Relaxed structures from a DFT study of an adlayer of SiCl on Rh(111)

They can include metastable forms and reference structures, such as a clean host or a free molecule. Learned potentials proposed many of the starting structures, and made any amorphous part.

A slab (ClRh64Si), relaxed in rev-vdW-DF2 with the first 32 atoms held:
66
Lattice="10.7803 0 0 -5.3901 9.336 0 0 0 25" pbc="T T F"
Rh 0 1.556 6
Rh 2.695 1.556 6
Rh 5.39 1.556 6
Rh 8.085 1.556 6
Rh -1.347 3.89 6
Rh 1.347 3.89 6
Rh 4.043 3.89 6
Rh 6.738 3.89 6
Rh -2.695 6.224 6
Rh 0 6.224 6
Rh 2.695 6.224 6
Rh 5.39 6.224 6
Rh -4.043 8.558 6
Rh -1.348 8.558 6
Rh 1.348 8.558 6
Rh 4.043 8.558 6
Rh 1.347 0.778 8.2
Rh 4.043 0.778 8.2
Rh 6.738 0.778 8.2
Rh 9.433 0.778 8.2
Rh 0 3.112 8.2
Rh 2.695 3.112 8.2
Rh 5.39 3.112 8.2
Rh 8.085 3.112 8.2
Rh -1.347 5.446 8.2
Rh 1.347 5.446 8.2
Rh 4.043 5.446 8.2
Rh 6.738 5.446 8.2
Rh -2.695 7.78 8.2
Rh 0 7.78 8.2
Rh 2.695 7.78 8.2
Rh 5.39 7.78 8.2
Rh 2.691 0.005 10.366
Rh 5.394 0.008 10.37
Rh 8.073 0.007 10.366
Rh 10.772 0.005 10.366
Rh 1.341 2.337 10.371
Rh 4.045 2.341 10.367
Rh 6.731 2.338 10.385
Rh 9.42 2.341 10.366
Rh -0.012 4.668 10.371
Rh 2.695 4.668 10.371
Rh 5.385 4.662 10.367
Rh 8.08 4.661 10.37
Rh -1.355 7.006 10.369
Rh 1.341 7.012 10.371
Rh 4.037 7.006 10.371
Rh 6.732 7.003 10.366
Rh 0.001 1.563 12.537
Rh 2.676 1.559 12.536
Rh -1.339 3.906 12.538
Rh 1.335 3.895 12.534
Rh 4.008 3.91 12.536
Rh -2.702 6.239 12.537
Rh -0.007 6.228 12.532
Rh 2.684 6.233 12.534
Rh 5.378 6.239 12.536
Rh 1.338 8.543 12.538
Rh -4.051 8.563 12.528
Rh -1.364 8.556 12.537
Rh 4.037 8.553 12.537
Rh 5.309 1.524 12.597
Rh 8.151 1.518 12.596
Rh 6.724 3.976 12.597
Si 6.734 2.336 14.205
Cl 6.743 2.327 16.254

A slab (ClRh64Si), relaxed in rev-vdW-DF2 with the first 32 atoms held:
66
Lattice="10.7803 0 0 -5.3901 9.336 0 0 0 25" pbc="T T F"
Rh 0 1.556 6
Rh 2.695 1.556 6
Rh 5.39 1.556 6
Rh 8.085 1.556 6
Rh -1.347 3.89 6
Rh 1.347 3.89 6
Rh 4.043 3.89 6
Rh 6.738 3.89 6
Rh -2.695 6.224 6
Rh 0 6.224 6
Rh 2.695 6.224 6
Rh 5.39 6.224 6
Rh -4.043 8.558 6
Rh -1.348 8.558 6
Rh 1.348 8.558 6
Rh 4.043 8.558 6
Rh 1.347 0.778 8.2
Rh 4.043 0.778 8.2
Rh 6.738 0.778 8.2
Rh 9.433 0.778 8.2
Rh 0 3.112 8.2
Rh 2.695 3.112 8.2
Rh 5.39 3.112 8.2
Rh 8.085 3.112 8.2
Rh -1.347 5.446 8.2
Rh 1.347 5.446 8.2
Rh 4.043 5.446 8.2
Rh 6.738 5.446 8.2
Rh -2.695 7.78 8.2
Rh 0 7.78 8.2
Rh 2.695 7.78 8.2
Rh 5.39 7.78 8.2
Rh 2.685 0.005 10.351
Rh 8.084 0.005 10.354
Rh 10.776 0.003 10.37
Rh 1.342 2.336 10.37
Rh 4.042 2.33 10.368
Rh 6.729 2.331 10.37
Rh 9.428 2.336 10.369
Rh -2.696 4.676 10.37
Rh -0.005 4.667 10.354
Rh 2.686 4.675 10.369
Rh 5.384 4.671 10.362
Rh -4.04 7.004 10.368
Rh -1.345 7.009 10.381
Rh 1.336 7.008 10.377
Rh 4.031 7.006 10.369
Rh -0.005 9.329 10.382
Rh -0.009 1.561 12.534
Rh 2.685 1.565 12.53
Rh 5.38 1.584 12.548
Rh 8.079 1.562 12.53
Rh -1.356 3.892 12.53
Rh 1.339 3.892 12.531
Rh 4.035 3.893 12.528
Rh 6.73 3.894 12.529
Rh -2.725 6.219 12.547
Rh 2.707 6.217 12.547
Rh 5.383 6.228 12.528
Rh -4.056 8.562 12.53
Rh 4.037 8.564 12.531
Rh -0.003 6.173 12.608
Rh -1.41 8.594 12.613
Rh 1.389 8.585 12.607
Si -0.014 7.788 14.248
Cl -0.016 7.791 16.296

A slab (Cl3Rh64Si3), relaxed in rev-vdW-DF2 with the first 32 atoms held:
70
Lattice="10.7803 0 0 -5.3901 9.336 0 0 0 25" pbc="T T F"
Rh 0 1.556 6
Rh 2.695 1.556 6
Rh 5.39 1.556 6
Rh 8.085 1.556 6
Rh -1.347 3.89 6
Rh 1.347 3.89 6
Rh 4.043 3.89 6
Rh 6.738 3.89 6
Rh -2.695 6.224 6
Rh 0 6.224 6
Rh 2.695 6.224 6
Rh 5.39 6.224 6
Rh -4.043 8.558 6
Rh -1.348 8.558 6
Rh 1.348 8.558 6
Rh 4.043 8.558 6
Rh 1.347 0.778 8.2
Rh 4.043 0.778 8.2
Rh 6.738 0.778 8.2
Rh 9.433 0.778 8.2
Rh 0 3.112 8.2
Rh 2.695 3.112 8.2
Rh 5.39 3.112 8.2
Rh 8.085 3.112 8.2
Rh -1.347 5.446 8.2
Rh 1.347 5.446 8.2
Rh 4.043 5.446 8.2
Rh 6.738 5.446 8.2
Rh -2.695 7.78 8.2
Rh 0 7.78 8.2
Rh 2.695 7.78 8.2
Rh 5.39 7.78 8.2
Rh 2.685 0.006 10.349
Rh 8.076 0.004 10.383
Rh 10.77 0.013 10.372
Rh -1.344 2.332 10.374
Rh 1.331 2.336 10.372
Rh 4.047 2.327 10.364
Rh 6.729 2.322 10.361
Rh -2.689 4.681 10.361
Rh -0.008 4.674 10.383
Rh 2.683 4.687 10.362
Rh 5.385 4.671 10.365
Rh -4.034 7.002 10.364
Rh -1.334 7 10.385
Rh 1.339 7.007 10.414
Rh 4.02 7.003 10.362
Rh 0.008 9.325 10.385
Rh 2.695 1.549 12.527
Rh 5.361 1.596 12.539
Rh 4.052 3.891 12.529
Rh 6.723 3.898 12.53
Rh -2.744 6.229 12.539
Rh 2.744 6.196 12.542
Rh 5.394 6.215 12.529
Rh -4.037 8.562 12.527
Rh 0.008 1.551 12.551
Rh 8.066 1.628 12.581
Rh 1.431 3.844 12.583
Rh -1.419 3.87 12.581
Rh 4.124 8.509 12.584
Rh -1.41 8.594 12.592
Rh -0.002 6.217 12.738
Rh 1.352 8.563 12.738
Si 8.268 0.089 14.254
Si 0.014 4.465 14.254
Si -0.149 7.866 14.334
Cl 8.442 0.197 16.293
Cl 0.006 4.261 16.293
Cl -0.32 7.966 16.369

A slab (Cl3Rh64Si3), relaxed in rev-vdW-DF2 with the first 32 atoms held:
70
Lattice="10.7803 0 0 -5.3901 9.336 0 0 0 25" pbc="T T F"
Rh 0 1.556 6
Rh 2.695 1.556 6
Rh 5.39 1.556 6
Rh 8.085 1.556 6
Rh -1.347 3.89 6
Rh 1.347 3.89 6
Rh 4.043 3.89 6
Rh 6.738 3.89 6
Rh -2.695 6.224 6
Rh 0 6.224 6
Rh 2.695 6.224 6
Rh 5.39 6.224 6
Rh -4.043 8.558 6
Rh -1.348 8.558 6
Rh 1.348 8.558 6
Rh 4.043 8.558 6
Rh 1.347 0.778 8.2
Rh 4.043 0.778 8.2
Rh 6.738 0.778 8.2
Rh 9.433 0.778 8.2
Rh 0 3.112 8.2
Rh 2.695 3.112 8.2
Rh 5.39 3.112 8.2
Rh 8.085 3.112 8.2
Rh -1.347 5.446 8.2
Rh 1.347 5.446 8.2
Rh 4.043 5.446 8.2
Rh 6.738 5.446 8.2
Rh -2.695 7.78 8.2
Rh 0 7.78 8.2
Rh 2.695 7.78 8.2
Rh 5.39 7.78 8.2
Rh 0.003 0.015 10.367
Rh 2.693 0.005 10.383
Rh 5.389 0.011 10.368
Rh 8.072 0.005 10.367
Rh -1.344 2.34 10.374
Rh 1.335 2.333 10.37
Rh 4.046 2.329 10.37
Rh 6.728 2.335 10.386
Rh -2.691 4.67 10.377
Rh -0.013 4.667 10.392
Rh 2.69 4.666 10.365
Rh 5.381 4.662 10.367
Rh -4.03 7.003 10.371
Rh -1.36 6.998 10.37
Rh 1.341 7.002 10.37
Rh 4.033 7.002 10.37
Rh -0.016 1.552 12.541
Rh 4.018 3.915 12.541
Rh -2.725 6.234 12.541
Rh 2.703 6.238 12.532
Rh 5.37 6.236 12.54
Rh 1.352 8.545 12.54
Rh 4.034 8.549 12.538
Rh 5.342 1.538 12.612
Rh 8.145 1.503 12.596
Rh 2.687 1.624 12.595
Rh -1.413 3.866 12.615
Rh 1.396 3.871 12.6
Rh 6.709 3.978 12.593
Rh -0.002 6.285 12.599
Rh -4.116 8.531 12.599
Rh -1.289 8.531 12.596
Si 2.697 0 14.217
Si 6.777 2.365 14.214
Si -0.003 4.672 14.23
Cl 2.711 0.011 16.264
Cl 6.776 2.368 16.261
Cl -0.04 4.653 16.278

A slab (Cl3Rh64Si3), relaxed in rev-vdW-DF2 with the first 32 atoms held:
70
Lattice="10.7803 0 0 -5.3901 9.336 0 0 0 25" pbc="T T F"
Rh 0 1.556 6
Rh 2.695 1.556 6
Rh 5.39 1.556 6
Rh 8.085 1.556 6
Rh -1.347 3.89 6
Rh 1.347 3.89 6
Rh 4.043 3.89 6
Rh 6.738 3.89 6
Rh -2.695 6.224 6
Rh 0 6.224 6
Rh 2.695 6.224 6
Rh 5.39 6.224 6
Rh -4.043 8.558 6
Rh -1.348 8.558 6
Rh 1.348 8.558 6
Rh 4.043 8.558 6
Rh 1.347 0.778 8.2
Rh 4.043 0.778 8.2
Rh 6.738 0.778 8.2
Rh 9.433 0.778 8.2
Rh 0 3.112 8.2
Rh 2.695 3.112 8.2
Rh 5.39 3.112 8.2
Rh 8.085 3.112 8.2
Rh -1.347 5.446 8.2
Rh 1.347 5.446 8.2
Rh 4.043 5.446 8.2
Rh 6.738 5.446 8.2
Rh -2.695 7.78 8.2
Rh 0 7.78 8.2
Rh 2.695 7.78 8.2
Rh 5.39 7.78 8.2
Rh 2.688 0.004 10.338
Rh 8.081 0.009 10.349
Rh 5.388 4.671 10.35
Rh -0.001 0.014 10.369
Rh 5.381 -0.001 10.377
Rh -1.34 2.337 10.366
Rh 4.034 2.334 10.373
Rh 6.722 2.33 10.371
Rh 1.347 2.35 10.39
Rh -2.692 4.681 10.364
Rh -0.006 4.673 10.388
Rh 2.676 4.666 10.389
Rh -4.034 7.001 10.367
Rh -1.338 7 10.39
Rh 1.336 6.992 10.39
Rh 4.024 6.998 10.365
Rh -0.039 1.529 12.54
Rh 8.069 1.556 12.523
Rh 6.721 3.889 12.522
Rh -2.757 6.228 12.546
Rh 2.73 6.249 12.546
Rh 5.38 6.228 12.522
Rh -4.062 8.562 12.525
Rh 4.041 8.561 12.523
Rh 2.672 1.506 12.582
Rh 5.396 1.564 12.569
Rh -1.428 3.86 12.577
Rh 4.088 3.926 12.595
Rh -1.427 8.575 12.579
Rh 1.407 8.58 12.593
Rh 1.359 3.877 12.748
Rh -0.017 6.262 12.739
Si 2.86 3.013 14.29
Si -0.158 4.597 14.311
Si -0.018 8.012 14.28
Cl 3.015 2.899 16.328
Cl -0.342 4.497 16.347
Cl -0.04 8.208 16.318

A slab (Cl3Rh64Si3), relaxed in rev-vdW-DF2 with the first 32 atoms held:
70
Lattice="10.7803 0 0 -5.3901 9.336 0 0 0 25" pbc="T T F"
Rh 0 1.556 6
Rh 2.695 1.556 6
Rh 5.39 1.556 6
Rh 8.085 1.556 6
Rh -1.347 3.89 6
Rh 1.347 3.89 6
Rh 4.043 3.89 6
Rh 6.738 3.89 6
Rh -2.695 6.224 6
Rh 0 6.224 6
Rh 2.695 6.224 6
Rh 5.39 6.224 6
Rh -4.043 8.558 6
Rh -1.348 8.558 6
Rh 1.348 8.558 6
Rh 4.043 8.558 6
Rh 1.347 0.778 8.2
Rh 4.043 0.778 8.2
Rh 6.738 0.778 8.2
Rh 9.433 0.778 8.2
Rh 0 3.112 8.2
Rh 2.695 3.112 8.2
Rh 5.39 3.112 8.2
Rh 8.085 3.112 8.2
Rh -1.347 5.446 8.2
Rh 1.347 5.446 8.2
Rh 4.043 5.446 8.2
Rh 6.738 5.446 8.2
Rh -2.695 7.78 8.2
Rh 0 7.78 8.2
Rh 2.695 7.78 8.2
Rh 5.39 7.78 8.2
Rh -0.002 0.012 10.369
Rh 2.697 0.011 10.353
Rh 5.378 -0.001 10.38
Rh 8.08 0.01 10.352
Rh -1.346 2.34 10.374
Rh 1.345 2.346 10.367
Rh 4.04 2.33 10.381
Rh 6.722 2.332 10.371
Rh -2.697 4.676 10.37
Rh 0.001 4.67 10.391
Rh 2.682 4.668 10.364
Rh 5.387 4.659 10.364
Rh -4.035 7.001 10.368
Rh -1.338 7.006 10.396
Rh 1.331 6.997 10.394
Rh 4.026 7 10.365
Rh -0.026 1.538 12.543
Rh 8.075 1.55 12.534
Rh 6.732 3.894 12.534
Rh -2.759 6.226 12.544
Rh 2.729 6.231 12.543
Rh 5.381 6.232 12.529
Rh -4.067 8.555 12.534
Rh 4.041 8.559 12.523
Rh 2.608 1.512 12.582
Rh 5.44 1.531 12.637
Rh -1.429 3.854 12.593
Rh 1.389 3.863 12.602
Rh 4.043 3.967 12.587
Rh -1.426 8.56 12.606
Rh 1.412 8.567 12.598
Rh -0.013 6.241 12.739
Si 3.983 2.358 14.214
Si -0.026 4.516 14.268
Si 0 7.967 14.289
Cl 3.914 2.392 16.263
Cl 0.002 4.335 16.309
Cl 0.003 8.102 16.331

A slab (Cl4Rh64Si4), relaxed in rev-vdW-DF2 with the first 32 atoms held:
72
Lattice="10.7803 0 0 -5.3901 9.336 0 0 0 25" pbc="T T F"
Rh 0 1.556 6
Rh 2.695 1.556 6
Rh 5.39 1.556 6
Rh 8.085 1.556 6
Rh -1.347 3.89 6
Rh 1.347 3.89 6
Rh 4.043 3.89 6
Rh 6.738 3.89 6
Rh -2.695 6.224 6
Rh 0 6.224 6
Rh 2.695 6.224 6
Rh 5.39 6.224 6
Rh -4.043 8.558 6
Rh -1.348 8.558 6
Rh 1.348 8.558 6
Rh 4.043 8.558 6
Rh 1.347 0.778 8.2
Rh 4.043 0.778 8.2
Rh 6.738 0.778 8.2
Rh 9.433 0.778 8.2
Rh 0 3.112 8.2
Rh 2.695 3.112 8.2
Rh 5.39 3.112 8.2
Rh 8.085 3.112 8.2
Rh -1.347 5.446 8.2
Rh 1.347 5.446 8.2
Rh 4.043 5.446 8.2
Rh 6.738 5.446 8.2
Rh -2.695 7.78 8.2
Rh 0 7.78 8.2
Rh 2.695 7.78 8.2
Rh 5.39 7.78 8.2
Rh 10.767 0.008 10.341
Rh 2.682 4.676 10.341
Rh 5.379 0.006 10.384
Rh 8.074 0.018 10.36
Rh 1.361 2.326 10.36
Rh 4.05 2.325 10.383
Rh 6.727 2.34 10.412
Rh 9.411 2.335 10.36
Rh -0.011 4.686 10.36
Rh 5.401 4.666 10.383
Rh 8.074 4.674 10.384
Rh -4.035 6.993 10.383
Rh -1.358 7.008 10.412
Rh 1.326 7.003 10.36
Rh 4.056 6.994 10.36
Rh -2.684 9.334 10.383
Rh 8.136 1.527 12.546
Rh 0.002 1.551 12.518
Rh 1.353 3.891 12.518
Rh 0.051 6.195 12.546
Rh 2.697 6.219 12.518
Rh 4.048 8.559 12.518
Rh 2.644 1.585 12.552
Rh -1.264 3.842 12.563
Rh 3.974 3.929 12.576
Rh 5.34 6.253 12.552
Rh 1.431 8.51 12.563
Rh -4.111 8.598 12.576
Rh 5.393 1.563 12.721
Rh 6.733 3.884 12.721
Rh -2.693 6.231 12.721
Rh -1.353 8.552 12.721
Si 5.215 3.213 14.322
Si -2.517 4.565 14.298
Si -2.87 7.881 14.322
Si 0.178 9.233 14.298
Cl -2.293 4.436 16.331
Cl 0.402 9.104 16.331
Cl 4.998 3.338 16.353
Cl -3.087 8.006 16.353

A slab (Cl4Rh64Si4), relaxed in rev-vdW-DF2 with the first 32 atoms held:
72
Lattice="10.7803 0 0 -5.3901 9.336 0 0 0 25" pbc="T T F"
Rh 0 1.556 6
Rh 2.695 1.556 6
Rh 5.39 1.556 6
Rh 8.085 1.556 6
Rh -1.347 3.89 6
Rh 1.347 3.89 6
Rh 4.043 3.89 6
Rh 6.738 3.89 6
Rh -2.695 6.224 6
Rh 0 6.224 6
Rh 2.695 6.224 6
Rh 5.39 6.224 6
Rh -4.043 8.558 6
Rh -1.348 8.558 6
Rh 1.348 8.558 6
Rh 4.043 8.558 6
Rh 1.347 0.778 8.2
Rh 4.043 0.778 8.2
Rh 6.738 0.778 8.2
Rh 9.433 0.778 8.2
Rh 0 3.112 8.2
Rh 2.695 3.112 8.2
Rh 5.39 3.112 8.2
Rh 8.085 3.112 8.2
Rh -1.347 5.446 8.2
Rh 1.347 5.446 8.2
Rh 4.043 5.446 8.2
Rh 6.738 5.446 8.2
Rh -2.695 7.78 8.2
Rh 0 7.78 8.2
Rh 2.695 7.78 8.2
Rh 5.39 7.78 8.2
Rh -0.009 0.015 10.37
Rh 2.696 0.009 10.351
Rh 8.072 0.006 10.38
Rh -1.343 2.332 10.375
Rh 1.341 2.341 10.373
Rh 4.046 2.328 10.378
Rh 6.721 2.325 10.362
Rh -2.697 4.676 10.365
Rh 0 4.669 10.387
Rh 2.685 4.676 10.365
Rh 5.387 4.66 10.365
Rh -4.036 7.003 10.364
Rh -1.334 7.006 10.389
Rh 1.339 7.005 10.413
Rh 4.019 7.002 10.361
Rh 0 9.334 10.391
Rh 6.736 3.908 12.532
Rh -2.749 6.229 12.54
Rh 2.736 6.212 12.542
Rh 5.392 6.224 12.533
Rh -4.048 8.556 12.534
Rh -0.008 1.548 12.552
Rh 2.62 1.514 12.581
Rh 5.414 1.561 12.625
Rh 8.068 1.628 12.581
Rh -1.421 3.871 12.585
Rh 1.4 3.861 12.598
Rh 4.046 3.967 12.589
Rh 4.118 8.512 12.584
Rh -1.417 8.569 12.596
Rh -0.01 6.22 12.74
Rh 1.357 8.553 12.732
Si 3.97 2.369 14.224
Si 8.26 0.091 14.256
Si -0.012 4.482 14.269
Si -0.14 7.867 14.338
Cl 8.416 0.211 16.295
Cl 3.937 2.389 16.273
Cl 0.009 4.263 16.305
Cl -0.313 7.961 16.373

A slab (Cl4Rh64Si4), relaxed in rev-vdW-DF2 with the first 32 atoms held:
72
Lattice="10.7803 0 0 -5.3901 9.336 0 0 0 25" pbc="T T F"
Rh 0 1.556 6
Rh 2.695 1.556 6
Rh 5.39 1.556 6
Rh 8.085 1.556 6
Rh -1.347 3.89 6
Rh 1.347 3.89 6
Rh 4.043 3.89 6
Rh 6.738 3.89 6
Rh -2.695 6.224 6
Rh 0 6.224 6
Rh 2.695 6.224 6
Rh 5.39 6.224 6
Rh -4.043 8.558 6
Rh -1.348 8.558 6
Rh 1.348 8.558 6
Rh 4.043 8.558 6
Rh 1.347 0.778 8.2
Rh 4.043 0.778 8.2
Rh 6.738 0.778 8.2
Rh 9.433 0.778 8.2
Rh 0 3.112 8.2
Rh 2.695 3.112 8.2
Rh 5.39 3.112 8.2
Rh 8.085 3.112 8.2
Rh -1.347 5.446 8.2
Rh 1.347 5.446 8.2
Rh 4.043 5.446 8.2
Rh 6.738 5.446 8.2
Rh -2.695 7.78 8.2
Rh 0 7.78 8.2
Rh 2.695 7.78 8.2
Rh 5.39 7.78 8.2
Rh 2.682 4.668 10.347
Rh 0.001 0.009 10.358
Rh 2.704 0.01 10.381
Rh 5.374 0.007 10.386
Rh 8.076 0.021 10.357
Rh 1.353 2.326 10.36
Rh 4.054 2.319 10.388
Rh 6.729 2.342 10.414
Rh 9.421 2.335 10.368
Rh -0.011 4.681 10.372
Rh 5.397 4.656 10.386
Rh 8.076 4.68 10.387
Rh -1.352 7.021 10.405
Rh 1.327 6.999 10.36
Rh 4.05 6.994 10.359
Rh 6.742 6.99 10.358
Rh 8.133 1.528 12.543
Rh -0.012 1.562 12.536
Rh 1.348 3.901 12.528
Rh 0.021 6.209 12.55
Rh 2.696 6.215 12.52
Rh 5.353 6.253 12.539
Rh 4.04 8.556 12.521
Rh 2.654 1.63 12.616
Rh -1.272 3.85 12.589
Rh 3.98 3.935 12.59
Rh -2.71 6.274 12.583
Rh -4.132 8.523 12.556
Rh 1.44 8.504 12.552
Rh 5.418 1.562 12.733
Rh 6.74 3.9 12.747
Rh -1.349 8.527 12.736
Si 2.479 0.026 14.255
Si 5.224 3.204 14.336
Si -2.519 4.747 14.268
Si 0.214 9.195 14.3
Cl 2.265 0.079 16.294
Cl -2.356 4.885 16.307
Cl 0.484 9.047 16.325
Cl 5.032 3.301 16.37

A slab (Cl4Rh64Si4), relaxed in rev-vdW-DF2 with the first 32 atoms held:
72
Lattice="10.7803 0 0 -5.3901 9.336 0 0 0 25" pbc="T T F"
Rh 0 1.556 6
Rh 2.695 1.556 6
Rh 5.39 1.556 6
Rh 8.085 1.556 6
Rh -1.347 3.89 6
Rh 1.347 3.89 6
Rh 4.043 3.89 6
Rh 6.738 3.89 6
Rh -2.695 6.224 6
Rh 0 6.224 6
Rh 2.695 6.224 6
Rh 5.39 6.224 6
Rh -4.043 8.558 6
Rh -1.348 8.558 6
Rh 1.348 8.558 6
Rh 4.043 8.558 6
Rh 1.347 0.778 8.2
Rh 4.043 0.778 8.2
Rh 6.738 0.778 8.2
Rh 9.433 0.778 8.2
Rh 0 3.112 8.2
Rh 2.695 3.112 8.2
Rh 5.39 3.112 8.2
Rh 8.085 3.112 8.2
Rh -1.347 5.446 8.2
Rh 1.347 5.446 8.2
Rh 4.043 5.446 8.2
Rh 6.738 5.446 8.2
Rh -2.695 7.78 8.2
Rh 0 7.78 8.2
Rh 2.695 7.78 8.2
Rh 5.39 7.78 8.2
Rh 2.682 0.008 10.351
Rh 8.075 0.005 10.386
Rh 10.77 0.011 10.369
Rh -1.345 2.333 10.37
Rh 1.333 2.337 10.369
Rh 4.058 2.332 10.367
Rh 6.722 2.326 10.364
Rh -2.696 4.686 10.364
Rh -0.009 4.675 10.386
Rh 2.69 4.693 10.367
Rh 5.384 4.672 10.381
Rh -4.033 6.99 10.367
Rh -1.341 6.997 10.391
Rh 1.345 7.003 10.418
Rh 4.019 6.994 10.367
Rh 0.008 9.333 10.391
Rh 0.01 1.55 12.543
Rh 2.69 1.551 12.531
Rh 5.362 1.578 12.544
Rh -2.728 6.237 12.544
Rh 2.719 6.21 12.543
Rh -4.041 8.565 12.531
Rh 8.079 1.614 12.582
Rh 1.404 3.846 12.587
Rh -1.4 3.866 12.582
Rh 3.987 3.854 12.594
Rh 6.784 3.863 12.593
Rh 5.393 6.29 12.595
Rh 4.108 8.531 12.587
Rh -1.417 8.598 12.591
Rh -0.007 6.223 12.743
Rh 1.344 8.564 12.743
Si 5.387 4.67 14.222
Si 8.249 0.085 14.27
Si 0.008 4.484 14.27
Si -0.164 7.875 14.338
Cl 8.415 0.188 16.309
Cl 0.002 4.289 16.309
Cl 5.379 4.674 16.272
Cl -0.346 7.98 16.371

A slab (Cl5Rh64Si5), relaxed in rev-vdW-DF2 with the first 32 atoms held:
74
Lattice="10.7803 0 0 -5.3901 9.336 0 0 0 25" pbc="T T F"
Rh 0 1.556 6
Rh 2.695 1.556 6
Rh 5.39 1.556 6
Rh 8.085 1.556 6
Rh -1.347 3.89 6
Rh 1.347 3.89 6
Rh 4.043 3.89 6
Rh 6.738 3.89 6
Rh -2.695 6.224 6
Rh 0 6.224 6
Rh 2.695 6.224 6
Rh 5.39 6.224 6
Rh -4.043 8.558 6
Rh -1.348 8.558 6
Rh 1.348 8.558 6
Rh 4.043 8.558 6
Rh 1.347 0.778 8.2
Rh 4.043 0.778 8.2
Rh 6.738 0.778 8.2
Rh 9.433 0.778 8.2
Rh 0 3.112 8.2
Rh 2.695 3.112 8.2
Rh 5.39 3.112 8.2
Rh 8.085 3.112 8.2
Rh -1.347 5.446 8.2
Rh 1.347 5.446 8.2
Rh 4.043 5.446 8.2
Rh 6.738 5.446 8.2
Rh -2.695 7.78 8.2
Rh 0 7.78 8.2
Rh 2.695 7.78 8.2
Rh 5.39 7.78 8.2
Rh -0.002 0.012 10.342
Rh 2.684 4.664 10.342
Rh 2.699 0.007 10.39
Rh 5.376 0.008 10.38
Rh 8.075 0.021 10.357
Rh 1.359 2.327 10.374
Rh 4.038 2.327 10.39
Rh 6.727 2.34 10.411
Rh 9.421 2.341 10.362
Rh -0.011 4.675 10.362
Rh 5.395 4.662 10.387
Rh 8.082 4.67 10.39
Rh -4.035 7.001 10.387
Rh -1.358 7.008 10.411
Rh 1.324 7 10.357
Rh 4.054 6.996 10.36
Rh 8.116 1.525 12.545
Rh 0.043 6.213 12.545
Rh 2.696 6.226 12.522
Rh 4.041 8.556 12.522
Rh -0.068 1.518 12.572
Rh 2.695 1.556 12.646
Rh -1.294 3.859 12.58
Rh 3.993 3.944 12.576
Rh 1.347 3.968 12.572
Rh 5.335 6.256 12.551
Rh 1.431 8.51 12.56
Rh -4.114 8.574 12.576
Rh 5.403 1.558 12.717
Rh 6.725 3.888 12.727
Rh -2.7 6.237 12.727
Rh -1.343 8.546 12.717
Si 1.251 2.39 14.228
Si 5.212 3.198 14.326
Si -2.545 4.582 14.313
Si -2.858 7.892 14.326
Si 0.184 9.229 14.298
Cl 1.186 2.429 16.278
Cl -2.306 4.444 16.343
Cl 0.418 9.094 16.329
Cl 4.998 3.318 16.357
Cl -3.071 8.018 16.357

A slab (Cl5Rh64Si5), relaxed in rev-vdW-DF2 with the first 32 atoms held:
74
Lattice="10.7803 0 0 -5.3901 9.336 0 0 0 25" pbc="T T F"
Rh 0 1.556 6
Rh 2.695 1.556 6
Rh 5.39 1.556 6
Rh 8.085 1.556 6
Rh -1.347 3.89 6
Rh 1.347 3.89 6
Rh 4.043 3.89 6
Rh 6.738 3.89 6
Rh -2.695 6.224 6
Rh 0 6.224 6
Rh 2.695 6.224 6
Rh 5.39 6.224 6
Rh -4.043 8.558 6
Rh -1.348 8.558 6
Rh 1.348 8.558 6
Rh 4.043 8.558 6
Rh 1.347 0.778 8.2
Rh 4.043 0.778 8.2
Rh 6.738 0.778 8.2
Rh 9.433 0.778 8.2
Rh 0 3.112 8.2
Rh 2.695 3.112 8.2
Rh 5.39 3.112 8.2
Rh 8.085 3.112 8.2
Rh -1.347 5.446 8.2
Rh 1.347 5.446 8.2
Rh 4.043 5.446 8.2
Rh 6.738 5.446 8.2
Rh -2.695 7.78 8.2
Rh 0 7.78 8.2
Rh 2.695 7.78 8.2
Rh 5.39 7.78 8.2
Rh -1.342 2.328 10.348
Rh -0.001 0.005 10.363
Rh 5.378 0.007 10.359
Rh 1.358 2.339 10.385
Rh 4.033 2.338 10.409
Rh 6.718 2.342 10.366
Rh -2.7 4.687 10.387
Rh -0.008 4.686 10.374
Rh 2.69 4.665 10.387
Rh 5.385 4.673 10.381
Rh -4.038 6.998 10.366
Rh -1.352 6.997 10.405
Rh 1.348 6.994 10.378
Rh 4.029 6.994 10.361
Rh -2.691 9.333 10.382
Rh 2.692 9.331 10.365
Rh 5.435 1.546 12.536
Rh -0.048 1.557 12.532
Rh 8.09 1.56 12.525
Rh 4.038 8.58 12.535
Rh -1.334 3.832 12.579
Rh 6.794 3.843 12.613
Rh 1.308 3.886 12.591
Rh 2.732 6.227 12.606
Rh 5.37 6.303 12.564
Rh -4.122 8.547 12.573
Rh -1.299 8.566 12.588
Rh 1.352 8.635 12.579
Rh 2.687 1.548 12.746
Rh 4.052 3.884 12.732
Rh -0.009 6.22 12.716
Rh -2.737 6.258 12.676
Si 2.565 3.189 14.346
Si 5.537 4.793 14.262
Si -1.432 5.315 14.304
Si 1.452 7.117 14.272
Si -2.719 9.128 14.268
Cl 5.613 4.948 16.305
Cl -1.437 5.163 16.344
Cl 1.601 7.23 16.312
Cl -2.695 8.925 16.309
Cl 2.35 3.297 16.378
